Relaxed structures from a DFT study of the reaction Al-O + HBr → Al-Br + H-O of one molecule with one Al-O bond in amorphous Al2O3

They can include metastable forms, forms that only their symmetry keeps from distorting, and reference structures, such as a clean host or a free molecule. Many lattices were held, and may come from another functional. Learned potentials proposed many of the starting structures, and made any amorphous part.

A cell of the film after the reaction (44 Al, 1 Br, 1 H and 66 O atoms), relaxed in r2SCAN+rVV10:
112
Lattice="10.3617 -0.0377 0.2703 -0.0327 10.7038 -0.0019 0.276 0.0016 10.5799" pbc="T T T"
O 1.527 3.754 0.06
Al 4.888 2.062 0.472
Al 5.364 4.958 0.531
O 2.295 10.073 0.523
O 5.193 0.279 0.635
O 3.974 3.858 0.632
O 9.788 9.72 0.738
Al 1.896 7.476 0.811
Al 4.584 7.946 0.982
O 9.61 5.303 1.083
Al 8.037 6.083 1.1
O 6.891 4.651 1.46
O 2.008 5.853 1.535
O 5.084 6.364 1.543
O 7.503 0.523 1.722
Al 2.301 4.053 1.754
O 0.41 7.711 1.834
O 10.142 1.279 1.855
O 2.455 2.104 2.16
O 5.428 2.422 2.186
Al 0.314 5.891 2.206
O 3.027 8.313 2.19
Al 2.753 10.109 2.151
Al 5.958 10.489 2.249
O 7.68 7.167 2.393
O 5.528 8.721 2.368
Al 10.171 9.29 2.463
Al 8.591 1.361 2.701
Al 0.998 1.403 2.821
Al 6.71 3.503 2.81
O 0.679 4.196 2.776
O 4.131 0.253 2.921
O 1.179 10.325 2.944
Al 5.981 7.018 3.048
O 8.401 3.079 3.068
Al 3.92 2.261 3.166
O 3.461 4.06 3.245
O 8.982 8.996 3.719
Al 3.159 7.899 3.93
O 9.723 6.108 4.039
O 4.515 6.789 4.089
Al 8.328 7.347 4.115
O 6.337 10.653 4.051
Al 9.802 3.561 4.162
O 8.887 0.743 4.305
O 0.468 2.154 4.325
Al 3.463 5.358 4.376
O 7.02 6.055 4.357
O 2.107 6.548 4.432
O 6.119 3.619 4.479
Al 4.723 0.006 4.665
O 3.234 9.424 4.819
Al 7.88 10.018 4.795
O 4.189 1.775 4.852
Al 0.494 6.354 5.137
O 7.144 8.405 5.252
Al 7.173 4.739 5.463
O 8.738 3.857 5.594
Al 4.912 3.164 5.75
Al 9.928 0.977 5.793
O 3.752 4.579 5.916
O 10.364 7.833 5.958
O 0.625 4.892 6.114
O 0.807 10.526 6.099
Al 2.515 10.01 6.336
O 5.104 10.059 6.337
O 8.537 10.566 6.487
Al 6.002 8.456 6.615
O 6.035 4.564 6.808
Al 0.263 8.999 6.902
O 2.983 0.794 7.175
O 5.3 2.217 7.194
O 10.317 2.156 7.173
O 4.957 7.205 7.225
Al 9.465 3.803 7.301
Al 4.444 5.536 7.353
Br 8.383 6.237 7.384
O 2.029 8.744 7.469
Al 4.846 0.571 7.632
Al 1.531 4.788 7.609
Al 1.496 1.725 7.681
O 2.303 3.265 8.044
O 2.705 6.031 7.961
O 7.052 8.738 8.048
O 7.946 3.225 8.167
Al 6.109 3.409 8.232
Al 8.105 10.229 8.166
O 6.476 0.39 8.552
O 9.62 9.095 8.572
Al 2.662 7.632 8.736
O 4.624 4.398 8.774
O 10.395 4.486 8.817
O 4.123 10.096 8.889
H 7.231 5.257 9.239
O 1.22 0.881 9.256
Al 7.157 7.512 9.32
O 8.748 0.568 9.481
Al 8.049 2.177 9.602
Al 3.26 3.5 9.597
Al 2.863 0.316 9.728
O 3.818 1.813 9.844
O 6.623 5.802 9.783
O 1.204 7.625 9.808
Al 5.667 10.062 9.754
O 6.41 2.806 10.009
Al 10.001 8.387 10.156
O 3.618 7.564 10.283
O 6.069 8.472 10.341
O 8.599 7.306 10.352
Al 10.474 4.036 10.537
O 9.451 2.619 10.563
Al 10.112 0.77 10.68

A cell of the film after the reaction (44 Al, 1 Br, 1 H and 66 O atoms), relaxed in r2SCAN+rVV10:
112
Lattice="10.3617 -0.0377 0.2703 -0.0327 10.7038 -0.0019 0.276 0.0016 10.5799" pbc="T T T"
O 1.539 3.715 0.081
Al 4.917 2.069 0.469
Al 5.341 5.008 0.543
O 2.316 10.078 0.53
O 5.19 0.279 0.636
O 3.986 3.839 0.647
O 9.823 9.738 0.718
Al 1.881 7.451 0.81
Al 7.846 6.026 0.905
O 9.491 5.286 1.049
Al 4.57 7.94 0.987
O 1.936 5.824 1.517
O 6.771 4.606 1.566
O 4.928 6.345 1.611
O 7.505 0.413 1.702
O 10.112 1.31 1.819
Al 2.288 4.04 1.772
O 0.366 7.695 1.787
O 2.422 2.094 2.169
O 5.398 2.344 2.219
Al 0.218 5.89 2.155
O 2.968 8.287 2.214
Al 2.723 10.078 2.17
Al 5.934 10.462 2.245
O 7.588 7.096 2.293
O 5.476 8.704 2.398
Al 10.141 9.267 2.434
Al 8.558 1.288 2.674
O 0.592 4.179 2.707
Al 0.961 1.384 2.795
Al 6.638 3.449 2.844
O 4.094 0.232 2.939
O 1.131 10.312 2.93
O 8.328 2.992 3.042
Al 5.911 6.96 3.029
Al 3.883 2.215 3.18
O 3.418 4.027 3.28
O 8.928 8.956 3.662
O 9.683 6.136 4.018
Al 8.258 7.32 3.994
Al 3.122 7.867 3.952
Al 9.735 3.502 4.071
O 6.337 10.656 4.053
O 4.484 6.765 4.151
O 8.921 0.685 4.276
O 0.445 2.156 4.301
O 6.976 6.063 4.338
Al 3.442 5.329 4.404
O 2.075 6.491 4.434
O 6.066 3.618 4.514
Al 4.722 -0.015 4.662
O 3.227 9.404 4.825
Al 7.88 9.986 4.787
O 4.18 1.753 4.878
Al 0.445 6.37 5.117
O 7.128 8.401 5.261
Al 7.131 4.758 5.443
O 8.694 3.849 5.493
O 0.13 7.928 5.673
Al 9.946 0.959 5.776
Al 4.885 3.142 5.793
O 3.691 4.555 5.977
O 0.569 4.887 6.13
O 0.891 10.614 6.174
Al 2.633 10.028 6.38
O 5.069 10.067 6.356
O 8.57 10.549 6.474
Al 6.011 8.467 6.642
O 6.026 4.633 6.819
Al 0.353 9.039 6.905
O 10.325 2.191 7.149
Al 9.425 3.778 7.139
O 3.048 0.838 7.203
O 5.348 2.277 7.255
Br 8.427 6.217 7.321
O 4.949 7.241 7.273
Al 4.469 5.568 7.375
Al 1.656 4.774 7.49
O 2.094 8.781 7.496
Al 1.493 1.668 7.649
Al 4.893 0.614 7.665
O 2.722 6.056 7.935
O 7.994 3.228 8.104
O 2.236 3.252 8.085
O 7.09 8.678 8.067
Al 8.143 10.173 8.159
Al 6.171 3.529 8.284
O 6.518 0.351 8.536
O 9.684 9.116 8.543
Al 2.701 7.646 8.741
O 4.628 4.449 8.812
O 10.491 4.705 8.915
H 9.992 5.552 8.891
O 4.157 10.102 8.897
O 1.247 0.852 9.238
Al 7.135 7.435 9.365
O 8.775 0.549 9.455
Al 8.073 2.158 9.524
Al 3.275 3.495 9.616
Al 2.896 0.315 9.733
O 3.843 1.816 9.833
O 1.218 7.612 9.782
Al 5.699 10.054 9.765
O 6.452 2.765 9.981
O 6.765 5.823 10.03
Al 10.034 8.413 10.135
O 8.665 7.346 10.283
O 3.613 7.556 10.295
O 9.507 2.613 10.445
O 6.07 8.472 10.367
Al 10.139 0.764 10.643
Al 10.493 4.01 10.655

A cell of the film after the reaction (44 Al, 1 Br, 1 H and 66 O atoms), relaxed in r2SCAN+rVV10:
112
Lattice="10.3617 -0.0377 0.2703 -0.0327 10.7038 -0.0019 0.276 0.0016 10.5799" pbc="T T T"
O 1.512 3.747 0.049
Al 4.882 2.097 0.506
Al 5.323 5.001 0.465
O 2.371 10.062 0.529
O 5.19 0.311 0.609
O 3.965 3.835 0.687
O 9.866 9.761 0.721
Al 1.82 7.438 0.801
Al 4.463 8.015 0.829
Al 7.83 6.012 0.934
O 9.47 5.271 1.015
O 4.877 6.424 1.434
O 1.929 5.825 1.509
O 6.684 4.634 1.625
O 7.504 0.538 1.693
O 10.145 1.319 1.837
Al 2.279 4.037 1.756
O 0.341 7.677 1.819
Al 0.199 5.839 2.121
O 2.441 2.094 2.164
O 2.97 8.285 2.201
O 5.463 8.79 2.22
Al 2.732 10.079 2.176
Al 5.929 10.563 2.213
O 5.405 2.326 2.259
Al 10.151 9.271 2.432
O 7.538 6.944 2.489
Al 8.595 1.367 2.674
O 0.636 4.159 2.716
Al 0.986 1.384 2.808
Al 5.822 7.129 2.77
Al 6.653 3.443 2.873
O 1.145 10.304 2.926
O 4.086 0.242 2.953
O 8.369 3.066 3.103
Al 3.877 2.233 3.201
O 3.437 4.04 3.28
O 8.904 8.966 3.625
Al 3.193 7.881 3.928
O 9.684 6.032 4.005
O 4.602 6.772 4.044
O 6.329 10.639 4.01
Al 9.817 3.528 4.149
Al 8.329 7.33 4.119
O 8.915 0.711 4.265
O 0.49 2.135 4.317
Al 3.502 5.348 4.39
O 2.159 6.543 4.453
O 6.159 3.584 4.58
Al 4.736 0.003 4.676
O 7.138 6.033 4.779
O 3.291 9.386 4.846
Al 7.874 10.014 4.751
O 4.208 1.772 4.89
Al 0.5 6.317 5.079
O 7.128 8.412 5.235
H 6.449 6.519 5.268
O 8.829 3.733 5.641
Al 7.273 4.521 5.648
Al 9.955 0.95 5.771
Al 4.898 3.153 5.819
O 10.29 7.802 5.83
O 3.806 4.605 5.944
O 0.806 10.451 5.984
O 0.689 4.874 6.067
Al 2.491 9.991 6.319
O 5.176 10.117 6.343
O 8.548 10.543 6.454
Al 6.046 8.528 6.649
Al 0.221 8.954 6.795
O 6.064 4.58 6.904
O 2.983 0.778 7.128
O 5.044 7.187 7.079
O 10.393 2.096 7.176
O 5.269 2.297 7.312
Al 9.513 3.716 7.359
Al 4.488 5.569 7.395
O 1.983 8.698 7.409
Br 8.498 6.168 7.523
Al 4.867 0.615 7.635
Al 1.59 4.768 7.556
Al 1.568 1.748 7.707
O 2.731 6.037 7.937
O 2.414 3.28 8.025
O 7.97 3.113 8.133
O 7.108 8.703 8.062
Al 8.147 10.196 8.151
Al 6.174 3.496 8.348
O 6.531 0.405 8.535
O 9.665 9.098 8.511
Al 2.523 7.61 8.716
O 10.483 4.401 8.785
O 4.687 4.533 8.924
O 4.148 10.152 8.87
O 1.275 0.902 9.268
Al 7.172 7.427 9.354
O 8.784 0.51 9.485
Al 8.028 2.094 9.59
Al 3.278 3.532 9.631
Al 5.702 10.093 9.73
Al 2.909 0.341 9.759
O 1.109 7.575 9.794
O 3.831 1.847 9.855
O 6.434 2.789 10.048
O 6.844 5.812 10.062
Al 9.972 8.444 10.133
O 3.493 7.592 10.218
O 5.983 8.464 10.236
O 9.446 2.587 10.52
Al 10.448 4.018 10.517
O 8.565 7.494 10.469
Al 10.148 0.794 10.663

A cell of the film with the gas or its products, at a minimum along the reaction's path (44 Al, 1 Br, 1 H and 66 O atoms), relaxed in r2SCAN+rVV10:
112
Lattice="10.4533 0.2593 -0.0187 0.2616 10.7563 0.1645 -0.0175 0.165 10.5289" pbc="T T T"
O 3.738 7.827 0.13
Al 1.974 8.175 0.345
O 1.649 9.911 0.417
O 4.839 3.958 0.549
O 0.415 1.448 0.584
Al 0.255 5.62 0.721
O 6.364 7.182 0.771
Al 7.392 5.761 1.004
Al 2.063 0.73 1.074
O 0.567 3.971 1.05
Al 8.306 9.66 1.17
O 1.529 6.719 1.283
O 9.083 6.203 1.448
O 9.426 10.995 1.492
Al 6.937 1.867 1.552
O 2.772 2.452 1.555
Al 4.788 7.45 1.554
O 7.041 10.852 1.965
O 8.323 2.828 2.245
Al 9.686 1.648 2.299
Al 4.992 4.337 2.324
O 4.055 6.037 2.33
Al 1.506 3.326 2.381
O 6.691 4.959 2.402
O 5.651 2.513 2.571
O 4.855 8.854 2.631
O 8.538 8.648 2.681
O 2.207 10.787 2.864
Al 2.289 6.35 3.003
Al 9.276 7.028 3.015
Al 5.979 10.14 3.13
O 0.558 2.141 3.212
O 1.925 4.61 3.442
O 4.408 0.329 3.539
O 0.469 6.874 3.534
Al 7.804 4.098 3.55
O 2.538 8.109 3.629
Al 3.421 9.699 3.626
O 9.19 0.727 3.778
Al 4.654 2.062 4.041
O 8.565 5.773 4.04
Al 8.721 9.911 3.984
O 4.526 4.021 4.057
Al 1.621 1.013 4.294
O 2.89 2.238 4.499
O 7.047 10.06 4.511
Al 1.015 8.131 4.635
O 8.327 3.064 4.917
Al 2.756 3.949 5.029
O 9.866 9.059 5.043
O 2.702 10.231 5.231
O 3.149 5.699 5.264
Al 9.141 1.509 5.407
O 6.712 4.828 5.371
O 5.655 1.784 5.539
Al 4.958 5.156 5.459
H 10.155 4.686 5.616
O 0.462 1.292 5.666
Al 7.943 6.133 5.691
O 7.658 7.796 5.989
O 5.094 6.897 6.068
Br 0.219 5.65 6.181
O 1.681 7.766 6.202
Al 6.611 10.945 6.152
O 8.474 10.91 6.319
O 5.292 9.715 6.38
Al 7.731 3.709 6.522
Al 3.295 6.961 6.471
O 4.336 3.873 6.598
Al 8.812 9.114 6.62
O 1.854 3.541 6.704
Al 3.595 10.205 6.79
Al 6.075 8.176 6.906
Al 0.539 2.374 7.039
O 9.145 2.593 7.118
O 8.256 5.288 7.245
Al 5.099 2.249 7.304
O 3.631 1.105 7.357
O 3.438 8.461 7.601
Al 1.458 8.7 7.713
O 10.106 8.797 7.736
O 6.219 0.86 7.787
O 7.428 9.205 7.873
O 2.001 10.336 7.875
O 6.822 3.263 7.983
Al 3.09 4.186 7.97
O 3.296 5.977 8.072
Al 2.412 0.896 8.625
O 5.595 7.577 8.603
O 0.927 1.856 8.652
Al 8.298 2.437 8.874
O 4.497 3.139 8.89
Al 7.53 10.641 8.9
Al 8.708 5.449 8.986
Al 3.879 7.406 8.971
O 8.81 0.731 9.158
O 8.3 7.221 9.276
O 1.437 7.9 9.285
Al 9.965 7.944 9.296
O 9.391 3.759 9.389
O 10.342 6.156 9.539
O 2.203 3.83 9.552
Al 6.03 3.741 9.7
Al 6.865 8.083 9.659
Al 0.58 3.107 10.022
O 7.211 5.058 10.019
O 3.153 1.178 10.191
O 6.997 2.355 10.333
O 7.116 9.693 10.34
Al 3.517 2.999 10.484
O 9.716 9.174 10.587
Al 10.383 10.944 10.557

A cell of the film with the gas or its products, at a minimum along the reaction's path (44 Al, 1 Br, 1 H and 66 O atoms), relaxed in r2SCAN+rVV10:
112
Lattice="10.4533 0.2593 -0.0187 0.2616 10.7563 0.1645 -0.0175 0.165 10.5289" pbc="T T T"
O 3.733 7.814 0.119
Al 1.97 8.167 0.334
O 1.638 9.897 0.416
O 4.828 3.944 0.536
O 0.411 1.435 0.557
Al 0.261 5.605 0.667
O 6.359 7.181 0.771
O 0.567 3.962 1.022
Al 7.383 5.756 0.999
Al 2.054 0.719 1.058
Al 8.294 9.659 1.155
O 1.509 6.711 1.268
O 9.09 6.192 1.403
Al 6.928 1.855 1.54
O 2.764 2.438 1.54
Al 4.78 7.443 1.548
O 9.413 10.995 1.475
O 7.03 10.84 1.956
O 8.314 2.816 2.233
Al 9.675 1.639 2.291
Al 4.985 4.324 2.311
O 4.048 6.028 2.317
Al 1.499 3.319 2.36
O 6.684 4.945 2.389
O 5.639 2.502 2.556
O 4.842 8.844 2.626
O 8.545 8.638 2.657
O 2.198 10.785 2.852
Al 2.288 6.339 2.987
Al 9.278 7.015 2.971
Al 5.969 10.129 3.122
O 0.551 2.136 3.19
O 1.934 4.6 3.418
O 4.399 0.321 3.524
Al 7.793 4.081 3.544
O 0.46 6.83 3.549
O 2.512 8.105 3.599
Al 3.406 9.694 3.614
O 9.196 0.71 3.767
Al 4.646 2.052 4.029
O 4.531 4.018 4.05
O 8.554 5.765 3.992
Al 8.72 9.896 3.968
Al 1.614 1.012 4.281
O 2.884 2.238 4.49
O 7.046 10.043 4.495
Al 1.009 8.106 4.635
O 8.272 3.024 4.905
Al 2.758 3.949 5.015
O 9.862 9.041 5.026
O 2.702 10.233 5.219
O 3.144 5.696 5.252
Al 9.132 1.502 5.394
O 6.727 4.839 5.367
Al 4.968 5.155 5.45
O 5.639 1.765 5.524
O 0.456 1.308 5.648
Al 7.988 6.116 5.678
Br 10.569 5.741 5.929
O 7.664 7.776 5.975
O 5.087 6.894 6.057
Al 6.607 10.933 6.135
O 1.704 7.774 6.187
O 8.471 10.895 6.306
O 5.293 9.699 6.371
Al 7.739 3.711 6.515
Al 3.293 6.958 6.461
O 4.353 3.872 6.59
Al 8.81 9.099 6.6
O 1.87 3.565 6.71
Al 3.593 10.193 6.78
Al 6.082 8.158 6.893
Al 0.525 2.415 7.001
O 9.137 2.597 7.107
O 3.626 1.097 7.338
Al 5.099 2.236 7.285
O 8.245 5.297 7.266
H 0.35 5.514 7.372
O 3.442 8.457 7.609
Al 1.457 8.688 7.698
O 10.102 8.771 7.713
O 6.219 0.848 7.769
O 7.434 9.183 7.865
O 1.99 10.328 7.862
O 6.818 3.256 7.973
Al 3.112 4.177 7.965
O 3.289 5.971 8.066
Al 2.393 0.901 8.593
O 0.916 1.871 8.611
O 5.604 7.555 8.593
Al 8.293 2.427 8.858
O 4.491 3.123 8.877
Al 7.53 10.629 8.88
Al 8.668 5.436 8.998
Al 3.89 7.395 8.962
O 8.808 0.722 9.139
O 8.297 7.209 9.312
O 1.418 7.896 9.278
Al 9.952 7.949 9.281
O 9.375 3.753 9.39
O 2.2 3.828 9.54
O 10.347 6.137 9.466
Al 6.02 3.722 9.691
Al 6.857 8.079 9.659
Al 0.575 3.09 9.999
O 7.185 5.046 10.02
O 3.13 1.171 10.166
O 6.99 2.339 10.321
O 7.103 9.693 10.325
Al 3.506 2.985 10.472
Al 10.376 10.937 10.545
O 9.703 9.174 10.571

A cell of the film after the reaction (44 Al, 1 Br, 1 H and 66 O atoms), relaxed in r2SCAN+rVV10:
112
Lattice="10.4533 0.2593 -0.0187 0.2616 10.7563 0.1645 -0.0175 0.165 10.5289" pbc="T T T"
O 3.743 7.815 0.127
O 0.508 1.404 0.274
Al 1.991 8.151 0.363
O 4.774 3.985 0.508
O 1.643 9.855 0.5
Al 0.243 5.625 0.712
O 6.374 7.234 0.782
Al 2.054 0.709 1.006
O 0.562 3.966 1.001
Al 7.378 5.793 1.014
Al 8.303 9.721 1.189
O 9.166 0.335 1.327
O 1.51 6.714 1.299
O 9.085 6.225 1.425
Al 6.86 1.891 1.544
O 2.741 2.421 1.473
Al 4.791 7.462 1.554
O 7.031 10.875 1.997
O 8.214 2.846 2.289
Al 1.503 3.302 2.322
Al 4.942 4.349 2.294
O 4.045 6.058 2.328
Al 9.518 1.666 2.439
O 6.636 4.962 2.374
O 5.526 2.506 2.503
O 4.829 8.866 2.627
O 8.58 8.694 2.677
O 2.222 10.821 2.839
Al 2.287 6.362 3.01
Al 9.292 7.056 2.984
O 0.517 2.112 3.087
Al 5.965 10.13 3.148
O 1.959 4.603 3.343
O 4.403 0.309 3.587
Al 7.712 4.173 3.616
O 0.467 6.826 3.582
Al 3.387 9.712 3.626
O 2.509 8.12 3.651
O 9.155 0.701 3.857
Al 4.633 2.055 4.026
O 8.492 5.854 3.955
Al 8.711 9.876 4.043
O 4.539 4.035 4.062
Al 1.587 1.038 4.256
O 2.858 2.272 4.386
O 7.034 10.027 4.527
Al 1.002 8.078 4.686
O 8.233 3.038 4.913
Al 2.764 3.993 4.917
O 9.863 9.027 5.079
O 3.154 5.72 5.218
O 2.647 10.26 5.235
O 6.76 4.879 5.302
Al 4.998 5.196 5.443
Al 9.096 1.538 5.469
O 5.651 1.777 5.513
O 0.428 1.492 5.593
Al 8.085 6.131 5.69
Br 10.514 5.43 6.027
O 7.687 7.781 6.011
O 5.072 6.92 6.068
Al 6.595 10.938 6.146
O 1.645 7.71 6.243
O 5.292 9.7 6.391
O 8.465 10.889 6.35
Al 7.69 3.752 6.523
Al 3.267 6.948 6.471
O 2.092 3.54 6.634
O 4.529 3.957 6.648
Al 0.453 2.847 6.739
Al 8.812 9.094 6.652
Al 3.593 10.199 6.767
Al 6.09 8.154 6.902
O 9.083 2.625 7.103
O 3.654 1.12 7.268
Al 5.144 2.273 7.281
O 8.113 5.341 7.313
O 3.409 8.483 7.603
Al 1.456 8.696 7.728
O 6.234 0.866 7.775
O 10.102 8.833 7.776
Al 3.194 4.204 7.92
O 7.428 9.191 7.903
O 1.957 10.366 7.903
O 6.798 3.267 7.994
O 3.31 5.99 8.082
H 0.129 1.261 8.276
O 0.83 1.95 8.322
Al 2.418 0.996 8.488
O 5.6 7.599 8.609
Al 8.25 2.467 8.87
O 4.493 3.113 8.879
Al 7.57 10.658 8.874
Al 8.667 5.485 8.999
Al 3.892 7.424 8.963
O 8.868 0.77 9.119
O 8.3 7.249 9.339
O 1.424 7.906 9.309
Al 9.965 7.962 9.323
O 2.171 3.735 9.426
O 9.357 3.778 9.368
O 10.335 6.157 9.528
Al 6.004 3.766 9.697
Al 6.869 8.143 9.658
Al 0.543 3.171 9.981
O 7.186 5.071 10.041
O 3.112 1.163 10.082
O 6.969 2.363 10.328
O 7.13 9.76 10.341
Al 3.492 2.972 10.428
O 9.695 9.214 10.608
Al 10.404 10.931 10.6

A cell of the film after the reaction (44 Al, 1 Br, 1 H and 66 O atoms), relaxed in r2SCAN+rVV10:
112
Lattice="10.4533 0.2593 -0.0187 0.2616 10.7563 0.1645 -0.0175 0.165 10.5289" pbc="T T T"
Al 1.92 8.167 0.325
O 1.592 9.888 0.404
O 0.411 1.44 0.46
O 4.857 3.854 0.688
Al 0.257 5.645 0.73
O 6.351 7.18 0.716
O 0.644 3.984 0.911
Al 2.045 0.694 0.983
Al 7.457 5.821 1.017
Al 8.298 9.63 1.139
O 9.125 0.254 1.229
O 1.503 6.748 1.312
O 2.783 2.382 1.431
O 9.128 6.221 1.514
Al 4.753 7.46 1.485
Al 7.022 1.816 1.559
O 7.032 10.815 1.937
O 8.421 2.835 2.141
Al 9.749 1.629 2.179
Al 1.558 3.309 2.24
O 4.085 6.057 2.33
Al 5.048 4.381 2.396
O 6.748 5.011 2.424
O 4.801 8.876 2.569
O 5.807 2.519 2.663
O 8.545 8.639 2.658
O 2.172 10.793 2.786
Al 2.314 6.351 3.022
O 0.584 2.164 3.092
Al 9.29 7.031 3.085
Al 5.923 10.158 3.09
O 1.959 4.59 3.3
Al 7.947 4.075 3.391
O 4.36 0.371 3.478
O 0.478 6.747 3.62
O 2.49 8.123 3.627
Al 3.373 9.714 3.565
O 9.229 0.715 3.668
Al 8.671 9.938 3.941
Al 4.666 2.087 4.045
O 4.558 4.046 4.11
O 8.585 5.75 4.107
Al 1.617 1.048 4.198
O 2.875 2.283 4.459
O 6.999 10.085 4.46
Al 0.943 8.105 4.603
O 8.319 3.063 4.789
Al 2.647 4.004 4.908
O 9.78 9.012 4.97
O 2.628 10.261 5.148
O 3.091 5.733 5.151
Al 9.158 1.506 5.292
O 0.468 1.367 5.55
O 5.59 1.831 5.561
O 6.669 4.894 5.643
Al 4.905 5.17 5.556
Al 7.918 6.159 5.711
O 7.57 7.806 5.965
O 4.966 6.976 6.065
Al 6.605 11.005 6.117
O 1.462 7.669 6.162
O 8.48 10.926 6.174
Al 3.132 7.038 6.331
O 5.225 9.829 6.264
Al 7.946 3.753 6.383
O 1.567 3.842 6.499
Al 8.76 9.129 6.55
O 4.159 3.882 6.713
Al 3.513 10.241 6.691
Al 5.969 8.315 6.844
Al 0.489 2.481 6.897
O 9.141 2.532 7.011
O 8.685 5.304 7.091
O 3.555 1.103 7.29
Al 4.997 2.206 7.346
O 3.276 8.548 7.402
Al 1.356 8.707 7.622
O 6.292 0.946 7.728
O 10.017 8.807 7.701
Al 2.764 4.425 7.786
O 7.412 9.299 7.755
O 1.846 10.371 7.789
O 6.995 3.352 7.851
H 6.519 4.233 7.948
O 2.912 6.173 7.918
Al 2.331 0.882 8.528
O 0.974 1.977 8.483
O 5.363 8.247 8.584
Br 5.495 5.641 8.701
Al 8.401 2.42 8.844
Al 3.713 7.559 8.858
Al 7.529 10.667 8.857
Al 8.799 5.431 8.956
O 8.867 0.699 9.053
O 4.823 2.799 9.064
O 9.521 3.751 9.217
O 8.205 7.195 9.191
O 1.411 7.969 9.236
Al 9.897 7.958 9.247
O 2.345 3.816 9.421
O 10.331 6.218 9.55
Al 6.772 8.117 9.597
Al 0.669 3.111 9.915
Al 6.099 3.71 9.976
O 3.079 1.097 10.083
O 7.551 4.862 10.241
O 7.159 2.295 10.322
O 7.152 9.701 10.286
Al 3.613 2.894 10.382
Al 10.359 10.901 10.486
O 3.649 7.982 10.625
O 9.693 9.134 10.572

A cell of the film after the reaction (44 Al, 1 Br, 1 H and 66 O atoms), relaxed in r2SCAN+rVV10:
112
Lattice="10.6139 0.2019 -0.0812 0.2051 10.4397 0.0817 -0.0817 0.0798 10.5084" pbc="T T T"
O 9 1.062 0.162
O 2.886 5.857 0.211
O 5.837 1.772 0.324
O 0.609 4.524 0.271
Al 6.533 8.16 0.332
Al 5.005 3.307 0.605
Al 1.161 6.318 0.611
O 8.615 5.093 0.743
Al 9.108 7.178 0.699
Al 0.03 1.394 0.83
O 1.82 2.05 0.894
O 5.554 5.01 0.902
O 5.015 7.708 0.907
O 6.737 9.848 0.947
Al 8.404 10.348 1.238
Al 4.253 6.257 1.265
O 9.403 8.921 1.327
Al 0.474 9.141 1.468
O 3.494 0.201 1.614
Al 5.271 0.515 1.556
O 9.914 2.937 1.738
O 10.399 6.444 1.737
O 1.623 7.856 1.671
Al 7.149 5.143 1.768
O 7.489 7.183 1.753
Al 10.435 4.678 1.995
O 0.585 0.162 2.306
O 4.311 3.072 2.272
O 7.049 3.353 2.321
Al 2.535 2.88 2.397
O 8.453 0.744 2.638
Al 8.567 2.517 2.75
O 1.424 4.118 2.824
Al 2.251 0.126 2.903
O 3.674 6.412 2.96
O 5.95 0.975 3.154
Al 2.224 7.441 3.213
Al 5.706 2.717 3.375
O 7.045 5.526 3.534
Al 7.231 7.377 3.53
O 2.45 1.672 3.678
O 9.72 4.613 3.7
O 2.608 9.067 3.834
Al 7.656 0.508 4.211
O 1.311 6.336 4.16
O 5.632 7.786 4.2
O 7.624 9.106 4.221
O 8.177 2.287 4.475
Al 0.91 4.53 4.586
Al 8.423 5.271 4.641
Al 4.336 6.703 4.574
O 8.536 6.982 4.816
O 5.296 2.799 5.084
O 2.513 3.896 5.212
O 4.666 10.189 5.191
Al 1.937 2.072 5.359
O 0.295 2.731 5.416
Al 9.011 8.542 5.41
Al 6.062 9.089 5.366
O 9.317 10.43 5.478
O 1.546 0.248 5.647
O 4.867 5.407 5.553
O 0.19 8.304 5.645
Al 3.11 9.438 5.599
O 3.078 7.546 5.651
O 6.717 0.335 5.833
Al 9.238 2.774 5.794
Al 1.293 6.946 5.806
Al 5.114 1.228 5.965
Al 4.059 3.781 6.045
O 0.378 5.401 6.14
O 8.378 4.332 6.154
Al 0.3 9.966 6.275
O 3.367 1.96 6.453
O 5.666 7.979 6.809
O 8.214 8.726 7.034
O 8.977 1.805 7.216
Al 5.246 5.943 7.195
Al 8.356 10.59 7.157
O 3.487 9.71 7.374
O 5.245 1.262 7.728
O 4.506 4.346 7.712
O 1.353 7.07 7.705
Al 8.068 4.76 7.837
Al 0.528 5.425 7.849
O 6.907 6.061 7.831
O 10.455 10.001 7.861
Al 3.465 0.988 8.017
H 2.289 7.049 8.003
Al 7.187 7.861 8.185
Al 4.465 8.452 8.151
O 4.069 6.664 8.339
O 1.804 4.465 8.504
O 9.599 5.365 8.506
O 7.531 0.517 8.723
O 2.078 1.563 8.945
Al 8.751 1.881 9.028
O 7.999 3.527 9.1
Al 3.426 5.034 9.068
O 5.933 8.922 9.085
Al 0.566 8.938 9.227
Al 5.837 0.617 9.284
O 10.384 2.739 9.613
O 4.112 0.427 9.676
Al 1.615 3.137 9.765
O 7.862 7.651 9.852
Br 2.816 8.613 9.869
Al 9.485 4.305 10
O 10.627 7.68 9.994
O 3.515 3.573 10.116
Al 2.534 0.599 10.47
O 0.832 10.255 10.537
